Relaxed structures: amorphous Ge33Se34Te33

A learned potential made each cell by melting and quenching, and DFT then relaxed it at 0 K.

A cell of the glass, with its volume free (Ge33Se34Te33), relaxed in r2SCAN+rVV10:
100
Lattice="14.6755 0 0 0 14.6755 0 0 0 14.6755" pbc="T T T"
Ge 8.149 8.594 0.171
Se 1.961 5.377 0.312
Te 1.418 10.373 0.281
Ge 4.75 1.316 0.454
Te 5.665 4.34 0.528
Se 11.053 0.161 0.789
Se 13.38 3.41 0.909
Ge 1.743 13.099 0.927
Ge 8.704 0.381 1.058
Se 13.743 7.312 1.065
Te 5.705 9.489 1.331
Se 7.392 13.081 1.355
Te 13.346 11.144 1.604
Te 2.312 1.756 1.742
Se 8.349 6.638 1.826
Ge 1.053 6.482 2.246
Ge 11.604 13.142 2.471
Ge 6.229 2.64 2.64
Se 9.375 10.225 2.568
Se 8.576 2.109 2.665
Ge 6.537 7.598 2.969
Se 2.633 8.065 3.024
Te 13.782 14.65 2.977
Te 2.756 12.235 3.372
Ge 8.263 12.201 3.374
Te 4.355 6.114 3.639
Te 0.185 4.715 3.963
Te 11.437 7.252 4.126
Te 4.489 0.564 4.211
Te 9.926 13.799 4.47
Te 12.065 2.04 4.557
Ge 9.509 8.962 4.586
Ge 0.936 13.59 4.567
Se 6.568 4.175 4.663
Se 6.421 11.545 4.776
Se 7.33 8.136 5.156
Te 14.332 9.67 5.656
Ge 5.782 13.586 5.787
Te 1.524 1.047 5.948
Ge 5.695 2.292 5.889
Te 10.271 3.754 6.067
Te 0.911 6.058 6.248
Te 10.299 10.612 6.44
Ge 14.532 12.291 6.381
Ge 13.634 1.119 6.468
Se 3.729 9.401 6.576
Te 7.574 0.547 6.696
Te 3.523 5.305 6.658
Te 11.638 6.55 6.757
Se 12.616 13.582 6.932
Ge 12.185 9.077 7.293
Se 4.1 13.094 7.384
Ge 1.566 9.608 7.544
Se 7.081 10.632 8.148
Ge 4.731 10.938 8.123
Se 13.743 2.774 8.205
Ge 11.45 3.244 8.309
Te 5.052 2.128 8.399
Se 1.046 11.789 8.4
Se 10.187 1.324 8.734
Te 2.985 3.92 9.066
Te 1.366 7.747 9.351
Se 5.581 7.4 9.563
Te 12.827 9.881 9.703
Se 9.144 7.814 9.806
Te 9.664 12.927 9.806
Se 11.186 4.905 9.996
Ge 7.149 9.14 10.024
Se 13.523 14.212 10.119
Se 3.83 10.785 10.326
Ge 11.284 0.195 10.51
Ge 3.637 8.404 10.487
Se 2.136 14.157 10.629
Se 5.876 14.062 10.75
Te 7.42 3.538 11.022
Ge 10.703 9.129 11.006
Ge 7.873 0.646 11.516
Ge 9.982 3.616 11.629
Ge 0.308 0.587 11.67
Ge 9.594 11.18 11.706
Ge 3.985 14.514 12.066
Te 1.119 3.244 12.215
Te 7.11 10.602 12.216
Se 13.735 5.09 12.252
Se 11.078 1.62 12.404
Se 3.035 7.759 12.634
Te 0.073 10.821 12.578
Te 4.03 2.354 12.676
Se 6.908 7.167 12.965
Ge 7.461 4.859 13.392
Te 11.373 8.156 13.353
Se 10.793 12.194 13.464
Se 9.852 4.794 13.701
Se 14.319 0.006 13.85
Se 7.501 1.316 13.915
Ge 12.483 10.527 13.869
Te 4.203 13.153 14.27
Ge 4.767 7.192 14.391
Ge 14.286 5.371 14.503
Ge 0.478 2.115 14.667

A cell of the glass, with its volume free (Ge33Se34Te33), relaxed in r2SCAN+rVV10:
100
Lattice="14.7367 0 0 0 14.7367 0 0 0 14.7367" pbc="T T T"
Ge 6.7 2.332 0.43
Se 7.134 4.69 0.446
Se 7.187 9.013 0.367
Se 6.256 13.262 0.408
Ge 2.62 3.44 0.49
Te 10.151 12.53 1.148
Te 13.573 0.317 1.427
Te 3.73 7.039 1.409
Se 8.575 1.495 1.655
Se 4.744 1.878 1.685
Ge 8.067 13.88 1.8
Ge 5.652 8.605 2.213
Ge 2.649 11.023 2.182
Se 12.179 3.308 2.251
Se 11.747 9.021 2.25
Ge 13.699 10.464 2.322
Se 14.296 6.408 2.496
Se 1.051 9.352 2.769
Te 1.714 3.051 3.07
Ge 14.184 4.188 3.277
Se 4.68 10.476 3.328
Te 2.411 13.384 3.253
Te 8.728 10.86 3.493
Ge 14.551 13.854 3.509
Ge 5.857 0.766 3.821
Te 7.276 7.302 3.797
Ge 12.464 7.363 3.752
Se 7.256 13.127 3.9
Se 13.245 11.954 4.111
Te 10.509 5.844 4.594
Ge 11.598 1.567 5.037
Te 7.727 2.278 5.211
Te 3.22 5.939 5.289
Te 14.184 0.694 5.55
Se 5.61 5.004 5.558
Se 13.335 8.474 5.637
Te 3.9 1.144 5.666
Se 14.181 4.449 5.694
Te 10.258 13.99 5.886
Te 9.52 10.198 5.977
Ge 0.585 7.091 6.055
Ge 7.607 8.429 6.176
Ge 11.971 4.959 6.543
Ge 5.572 2.868 6.625
Ge 3.82 7.836 7.031
Te 5.576 9.759 7.024
Se 1.876 9.25 7.107
Ge 8.507 0.76 7.492
Te 11.314 2.684 7.518
Te 12.461 13.442 7.56
Te 2.301 13.457 7.657
Se 8.256 6.717 7.777
Se 6.683 13.753 7.766
Se 0.162 6.337 8.501
Ge 12.462 6.459 8.509
Te 11.856 9.009 8.469
Te 2.361 3.18 8.585
Se 6.398 3.042 8.9
Te 0.337 12.012 8.916
Ge 0.49 8.805 9.189
Te 4.204 6.413 9.274
Ge 2.038 0.698 9.371
Se 9.114 11.161 9.535
Ge 10.994 12.633 9.607
Ge 6.885 6.903 9.724
Ge 7.776 13.149 9.728
Ge 4.393 2.765 10.169
Te 9.705 0.143 10.272
Se 11.582 5.14 10.288
Te 14.417 0.511 10.501
Ge 2.613 8.315 10.525
Se 3.925 0.538 10.814
Se 3.747 10.419 10.828
Ge 11.885 9.425 11.042
Te 6.637 9.162 11.063
Te 8.087 5.162 11.254
Se 12.446 11.718 11.352
Te 1.457 11.505 11.458
Se 6.312 12.769 11.557
Se 0.44 4.352 11.899
Se 13.556 8.033 12.055
Se 9.998 8.391 12.067
Ge 11.608 6.632 12.169
Te 4.1 4.374 12.282
Ge 0.171 2.07 12.51
Se 2.062 7.506 12.705
Se 6.747 1.594 12.895
Ge 6.309 5.486 13.094
Ge 7.4 14.042 13.247
Ge 5.969 7.989 13.32
Se 12.637 2 13.361
Te 9.987 13.811 13.38
Se 1.898 1.385 13.964
Ge 3.699 8.538 14.035
Se 10.968 5.483 14.155
Te 0.281 5.157 14.327
Te 3.217 11.095 14.357
Te 0.166 13.376 14.478
Te 13.336 11.089 14.591
Ge 12.714 3.951 14.71

A cell of the glass, with its volume free (Ge33Se34Te33), relaxed in r2SCAN+rVV10:
100
Lattice="14.9215 0 0 0 14.9215 0 0 0 14.9215" pbc="T T T"
Ge 11.712 1.848 0.131
Se 6.893 7.494 0.12
Te 6.259 1.211 0.508
Te 0.633 6.116 0.501
Ge 8.621 11.758 0.542
Se 12.053 5.521 0.701
Se 6.172 11.371 0.865
Ge 10.628 14.696 0.853
Te 2.308 14.768 0.862
Te 12.409 12.776 1.127
Te 4.711 3.339 1.531
Ge 11.212 3.596 1.81
Se 8.864 3.964 1.959
Ge 7.968 1.773 2.365
Ge 7.446 8.078 2.353
Te 9.923 9.016 2.735
Ge 1.351 6.623 2.929
Ge 9.684 11.79 2.927
Se 9.653 0.191 2.991
Te 3.849 7.159 3.144
Ge 6.265 10.106 3.159
Se 13.721 0.957 3.328
Ge 2.184 14.138 3.387
Ge 13.317 13.541 3.45
Te 3.753 10.016 3.747
Te 14.332 8.086 3.812
Se 12.4 3.966 3.879
Ge 4.644 2.517 3.995
Se 1.262 4.497 4.034
Te 7.069 6.156 4.034
Te 4.483 13.048 4.032
Te 0.555 12.251 4.053
Se 7.589 11.744 4.23
Se 6.849 1.622 4.459
Te 2.523 1.272 4.968
Ge 9.385 8.734 5.414
Se 11.91 13.455 5.378
Ge 12.671 0.8 5.485
Te 10.628 6.495 5.465
Te 10.986 2.826 5.622
Te 6.782 8.309 5.778
Te 4.904 4.228 5.955
Ge 2.408 5.09 6.055
Ge 14.763 7.677 6.336
Se 2.234 7.45 6.563
Ge 4.525 12.988 6.711
Se 10.258 10.491 6.772
Se 14.518 1.203 6.948
Se 14.129 9.812 7.191
Te 5.707 0.309 7.263
Se 13.777 5.897 7.601
Te 6.224 11.172 7.598
Ge 11.616 6.866 7.799
Se 2.402 12.811 7.759
Te 1.553 3.731 8.133
Ge 11.948 9.316 8.06
Te 8.143 2.513 8.635
Se 11.017 13.433 8.711
Te 4.357 9.605 8.919
Se 14.414 12.949 8.888
Ge 8.584 13.098 8.863
Ge 14.006 0.359 9.128
Se 10.423 5.263 9.157
Se 5.139 5.715 9.185
Ge 5.714 0.231 9.849
Ge 2.802 5.31 9.785
Ge 3.179 11.785 9.809
Te 1.77 7.773 9.871
Se 8.513 8.434 9.958
Ge 6.372 3.872 10.096
Ge 12.53 12.294 10.226
Se 8.116 0.539 10.29
Se 12.068 9.971 10.318
Te 11.877 1.11 10.451
Te 0.906 1.543 10.654
Se 4.876 2.216 10.914
Ge 9.232 6.37 10.881
Se 8.79 12.173 11.16
Se 1.569 11.085 11.337
Te 4.652 13.341 11.329
Ge 8.095 10.001 11.764
Ge 13.67 2.343 11.901
Se 7.707 4.8 11.866
Se 13.534 4.735 11.953
Te 2.481 4.261 12.151
Se 5.747 9.688 12.153
Te 0.595 7.751 12.345
Ge 0.89 13.321 12.373
Te 13.088 12.621 12.687
Se 10.457 6.843 12.848
Se 10.407 2.783 13.269
Te 4.416 5.787 13.331
Ge 11.63 4.843 13.354
Te 9.639 9.936 13.896
Ge 2.485 7.357 14.078
Te 8.703 14.068 14.167
Te 14.158 1.542 14.337
Ge 5.588 9.409 14.47
Se 1.804 12.552 14.641
Se 3.262 9.456 14.891

A cell of the glass, with its volume free (Ge33Se34Te33), relaxed in r2SCAN+rVV10:
100
Lattice="14.7811 0 0 0 14.7811 0 0 0 14.7811" pbc="T T T"
Se 0.669 5.528 0.328
Se 7.316 6.541 0.391
Te 8.99 1.058 0.623
Ge 8.731 8.33 1.076
Se 13.028 0.167 1.257
Te 1.491 12.657 1.373
Se 12.241 3.659 1.472
Te 12.451 11.131 1.741
Te 11.049 7.377 2.026
Ge 10.836 14.751 2.128
Te 8.246 3.198 2.203
Se 3.989 7.3 2.361
Ge 6.357 7.084 2.511
Ge 13.985 13.122 2.489
Te 3.348 0.446 2.715
Te 10.141 12.31 2.667
Se 4.791 11.345 2.777
Se 7.417 9.213 2.862
Ge 10.647 4.668 2.97
Se 1.497 9.665 3.498
Ge 3.838 9.333 3.598
Ge 2.979 12.768 3.604
Se 14.73 6.292 3.663
Te 2.896 4.177 4.029
Se 7.284 14.534 4.06
Se 10.985 1.128 4.201
Te 4.881 2.257 4.212
Ge 8.686 1.623 4.347
Se 6.88 5.654 4.324
Te 14.064 13.63 5.036
Ge 0.764 8.078 5.111
Te 0.872 2.657 5.198
Ge 11.561 7.865 5.279
Se 10.486 10.141 5.295
Ge 14.134 4.881 5.445
Ge 7.394 7.657 5.745
Se 13.596 9.174 5.836
Te 11.685 4.23 5.913
Ge 1.844 13.307 5.85
Te 4.745 8.962 6.03
Se 5.321 12.395 6.282
Ge 6.442 14.527 6.411
Te 8.282 2.92 6.582
Te 2.627 7.181 6.737
Te 0.983 11.325 7.28
Ge 5.046 1.866 7.378
Se 0.058 5.775 7.56
Ge 10.711 10.147 7.607
Ge 1.204 3.635 7.768
Se 8.308 13.697 7.752
Se 7.26 6.334 7.88
Te 2.917 0.191 8.021
Se 11.491 0.747 8.128
Te 11.409 7.638 8.111
Ge 9.152 1.036 8.242
Ge 12.329 2.965 8.208
Se 11.978 12.024 8.258
Se 3.334 4.008 8.406
Se 8.422 10.024 8.363
Ge 4.546 12.848 8.526
Ge 8.865 7.682 8.924
Te 3.109 10.722 8.95
Se 14.491 2.252 8.994
Se 11.163 4.295 9.781
Te 4.766 1.227 10.111
Te 0.824 8.722 10.182
Se 8.319 1.748 10.374
Te 3.869 6.979 10.507
Ge 5.961 13.545 10.559
Ge 12.092 12.08 10.674
Te 5.779 4.994 10.772
Te 6.092 10.064 10.793
Ge 8.754 10.169 11.089
Se 9.009 7.667 11.245
Ge 10.351 2.59 11.267
Te 14.212 6.616 11.354
Se 14.329 12.608 11.361
Se 11.957 9.854 11.484
Se 2.09 3.748 11.665
Se 10.476 13.483 11.705
Ge 14.311 10.264 11.867
Te 11.985 0.759 12.219
Te 3.79 12.994 12.196
Se 13.355 3.644 12.591
Ge 4.279 3.919 12.617
Ge 3.461 7.397 13.039
Ge 5.24 10.968 13.017
Te 9.438 4.189 13.089
Ge 0.983 7.188 13.402
Se 5.324 2.087 13.688
Ge 0.8 3.616 13.66
Te 9.245 10.178 14.018
Ge 11.795 4.617 14.135
Te 11.98 7.232 14.167
Se 4.264 5.556 14.335
Te 0.283 9.592 14.268
Ge 3.741 0.324 14.42
Se 4.244 9.277 14.362
Te 7.206 11.933 14.517
Te 1.17 1.284 14.608

A cell of the glass, with its volume free (Ge33Se34Te33), relaxed in r2SCAN+rVV10:
100
Lattice="14.7087 0 0 0 14.7087 0 0 0 14.7087" pbc="T T T"
Te 10.835 3.579 0.2
Se 3.548 6.236 0.15
Se 2.559 13.004 0.297
Ge 12.156 5.758 0.422
Ge 8.338 13.07 0.492
Ge 4.296 8.562 0.834
Se 13.777 11.36 0.778
Te 5.97 12.158 0.777
Ge 0.306 13.376 0.946
Ge 3.534 0.363 1.017
Se 1.998 2.144 0.983
Se 9.995 11.446 1.093
Ge 1.469 6.584 1.218
Ge 6.551 1.47 1.603
Se 8.71 0.418 1.76
Te 1.748 9.093 1.753
Se 6.256 3.723 2.128
Ge 8.36 5.143 2.204
Se 13.315 2.628 2.359
Se 12.462 6.581 2.627
Se 4.884 0.395 2.975
Ge 0.704 1.652 2.971
Te 6.937 7.369 3.048
Te 9.856 8.521 3.187
Se 0.203 14.035 3.212
Se 1.342 5.33 3.28
Te 6.706 11.303 3.378
Ge 13.735 4.742 3.459
Te 4.288 6.495 3.711
Te 10.063 12.984 4.629
Te 9.457 4.302 4.686
Ge 7.333 13.641 4.764
Ge 8.903 10.455 4.986
Te 1.863 2.639 5.099
Ge 9.946 6.829 5.245
Te 0.298 9.438 5.194
Te 3.569 9.244 5.321
Te 12.695 10.931 5.57
Te 13.117 4.398 5.938
Te 4.439 5.346 6.204
Se 4.364 14.23 6.31
Se 12.474 0.632 6.509
Te 12.226 6.918 6.518
Se 8.077 7.3 6.637
Ge 7.561 4.867 6.733
Se 6.904 11.996 6.675
Ge 2.477 0.851 6.891
Te 10.576 9.719 7.01
Te 7.681 1.778 7.124
Ge 11.237 13.25 7.105
Ge 3.897 7.641 7.38
Te 3.12 11.121 7.447
Ge 0.94 9.69 7.728
Se 1.042 13.961 7.889
Ge 5.394 0.839 7.994
Ge 13.916 0.7 8.365
Se 3.617 2.345 8.429
Te 9.421 0.028 8.572
Te 1.61 7.347 8.632
Se 14.707 2.95 8.662
Te 5.581 9.193 8.685
Ge 7.575 12.891 8.739
Te 13.463 10.66 8.851
Ge 8.919 4.515 9.132
Se 11.12 3.503 9.155
Se 5.511 5.512 9.899
Se 8.511 11.011 9.868
Ge 6.891 7.452 10.083
Te 9.463 6.977 10.189
Te 5.843 14.249 10.199
Se 12.821 14.506 10.319
Se 13.27 6.293 10.44
Ge 0.502 2.922 10.992
Se 8.172 3.198 11.188
Ge 11.757 4.534 11.24
Te 2.136 4.964 11.314
Ge 13.92 10.574 11.43
Se 1.835 0.969 11.51
Te 4.831 11.521 11.728
Ge 0.006 14.217 11.714
Ge 6.284 4.424 11.879
Se 1.001 12.114 11.936
Ge 7.464 11.352 11.996
Se 11.75 11.381 12.128
Ge 0.091 6.463 12.215
Se 13.301 3.014 12.406
Ge 6.518 8.032 12.422
Te 4.065 8.976 12.712
Te 8.652 13.593 12.678
Te 4.235 3.088 12.821
Ge 9.822 5.446 12.779
Te 0.349 8.869 13.092
Se 8.154 9.509 13.323
Se 6.734 6.022 13.668
Se 11.267 7.357 13.729
Te 5.464 0.656 13.916
Se 14.117 0.372 14.071
Se 14.572 5.307 14.432
Ge 11.807 12.204 14.394
Te 11.619 0.114 14.565

A cell of the glass, with its volume free (Ge33Se34Te33), relaxed in r2SCAN+rVV10:
100
Lattice="14.7059 0 0 0 14.7059 0 0 0 14.7059" pbc="T T T"
Te 7.806 9.605 0.029
Ge 14.288 3.823 0.055
Se 0.003 6.333 0.31
Te 11.796 3.39 0.607
Ge 13.492 11.725 0.802
Ge 2.31 10.939 1.047
Te 1.388 2.517 1.238
Ge 2.077 6.705 1.632
Te 11.465 10.306 1.566
Te 8.599 1.177 1.7
Te 9.98 13.438 1.725
Ge 0.274 0.099 1.804
Te 8.587 6.573 1.942
Se 1.621 8.908 2.295
Te 7.697 11.995 2.346
Ge 3.028 14.075 2.305
Se 4.384 11.756 2.526
Se 4.543 1.359 2.706
Te 0.366 11.836 2.853
Se 5.173 4.941 3.003
Te 11.07 6.302 3.022
Ge 12.145 2.463 3.063
Se 12.987 0.284 3.254
Se 1.721 5.569 3.644
Ge 9.771 2.118 3.816
Se 4.917 8.424 3.837
Ge 7.213 5.622 3.952
Se 13.389 4.035 4.369
Te 7.05 13.688 4.496
Ge 4.272 10.659 4.627
Se 2.177 14.168 4.648
Ge 3.86 6.004 4.849
Ge 3.714 1.204 4.876
Ge 10.774 7.949 5.043
Te 12.704 9.765 4.98
Te 10.932 12.003 5.09
Te 8.292 3.686 5.272
Te 8.628 9.458 5.251
Ge 6.678 7.675 5.364
Te 14.506 7.246 5.676
Se 2.178 10.727 5.653
Te 9.726 0.469 5.906
Se 2.614 3.088 5.967
Te 6.075 11.724 6.247
Te 13.944 2.676 6.45
Ge 2.257 8.372 6.482
Se 5.368 0.857 6.591
Se 13.913 13.081 6.867
Se 10.953 6.502 6.954
Te 11.26 2.627 7.271
Se 5.823 4.565 7.446
Ge 11.808 12.19 7.533
Ge 4.345 2.728 7.575
Ge 12.936 7.611 7.728
Te 5.773 8.274 7.826
Se 2.311 5.613 8.511
Ge 9.234 8.962 8.524
Se 2.505 13.595 8.499
Se 1.409 9.37 8.589
Ge 4.65 6.097 8.837
Te 11.956 9.854 8.903
Ge 0.197 13.687 8.914
Te 8.364 11.541 9.029
Se 10.715 13.696 9.113
Ge 11.972 1.041 9.318
Se 14.355 1.241 9.508
Ge 1.076 7.322 9.645
Se 7.695 2.224 9.693
Se 13.577 6.409 9.707
Se 3.703 2.355 9.819
Se 10.072 5.343 9.924
Se 5.573 13.758 10.178
Se 14.095 12.217 10.568
Ge 3.324 13.233 10.721
Ge 5.741 3.032 10.849
Ge 9.34 3.358 11.002
Te 8.253 8.556 11.136
Te 5.664 5.607 11.236
Te 5.233 9.775 11.278
Se 11.312 2.035 11.402
Ge 8.675 12.024 11.6
Se 3.058 11.062 11.658
Se 1.952 7.757 11.805
Ge 9.538 6.481 11.97
Se 8.682 14.358 12.13
Te 0.11 3.948 12.175
Ge 6.336 14.459 12.303
Se 10.841 11.441 12.391
Te 2.173 14.643 12.616
Ge 0.17 13.003 12.664
Ge 6.761 11.155 12.916
Se 5.594 1.921 12.982
Ge 1.559 5.864 13.132
Te 8.53 4.395 13.261
Te 11.462 7.453 13.411
Te 14.693 10.526 13.557
Ge 10.328 9.745 13.967
Se 5.59 12.957 13.977
Te 13.197 14.195 14.359
Te 3.721 5.662 14.611
